Relaxed surfaces of PtGeS (Pca21)

Miller indices refer to the conventional cell with roughly a = 5.9 Å, b = 5.9 Å, c = 5.9 Å. A slab's termination, or an adsorbate's site, needn't be the most stable one. Unless it was free, the lattice is the bulk crystal's, which may come from another functional.

A (100) slab (8 Ge, 8 Pt and 8 S atoms), relaxed in r2SCAN+rVV10:
24
Lattice="5.849 0 0 0 5.9149 0 0 0 24.3714" pbc="T T F"
S 3.582 3.709 7.049
Ge 5.015 0.636 7.406
Pt 2.931 1.524 7.833
Pt 5.8 4.372 7.886
S 0.676 2.162 8.196
Ge 2.277 5.128 8.354
S 3.598 2.209 10.088
Ge 5.189 5.181 10.127
Pt 0.026 1.518 10.726
Pt 2.948 4.46 10.701
S 0.701 3.777 11.342
Ge 2.295 0.813 11.356
Ge 5.219 0.813 13.016
S 3.625 3.777 13.029
Pt 2.95 1.518 13.646
Pt 0.024 4.46 13.671
Ge 2.265 5.181 14.245
S 0.674 2.209 14.283
Ge 5.201 5.128 16.017
S 3.601 2.162 16.176
Pt 0.007 1.524 16.538
Pt 2.876 4.372 16.486
Ge 2.09 0.636 16.965
S 0.657 3.709 17.322

A (100) slab (12 Ge, 12 Pt and 12 S atoms), relaxed in r2SCAN+rVV10 with the first 16 atoms held:
36
Lattice="5.849 0 0 0 5.9149 0 0 0 30.2477" pbc="T T F"
Ge 2.26 0.778 11.384
S 0.651 3.766 11.385
Ge 5.184 0.778 12.988
S 3.575 3.766 12.986
Pt 2.925 1.481 13.639
Pt 0.001 4.434 13.671
S 0.651 2.149 14.323
Ge 2.26 5.137 14.322
S 3.575 2.149 15.924
Ge 5.184 5.137 15.926
Pt 0.001 1.481 16.609
Pt 2.925 4.434 16.577
Ge 2.26 0.778 17.26
S 0.651 3.766 17.261
Ge 5.184 0.778 18.864
S 3.575 3.766 18.863
S 3.508 3.69 7.043
Ge 4.948 0.613 7.375
Pt 2.867 1.503 7.835
Pt 5.732 4.349 7.895
S 0.602 2.131 8.249
Ge 2.211 5.106 8.364
S 3.535 2.173 10.069
Ge 5.136 5.158 10.12
Pt 5.836 1.492 10.728
Pt 2.893 4.434 10.692
Pt 2.912 1.492 19.52
Pt 5.817 4.434 19.555
Ge 2.211 5.158 20.127
S 0.611 2.173 20.179
Ge 5.136 5.106 21.884
S 3.526 2.131 21.999
Pt 5.791 1.503 22.413
Pt 2.807 4.349 22.352
Ge 2.023 0.613 22.873
S 0.583 3.69 23.204
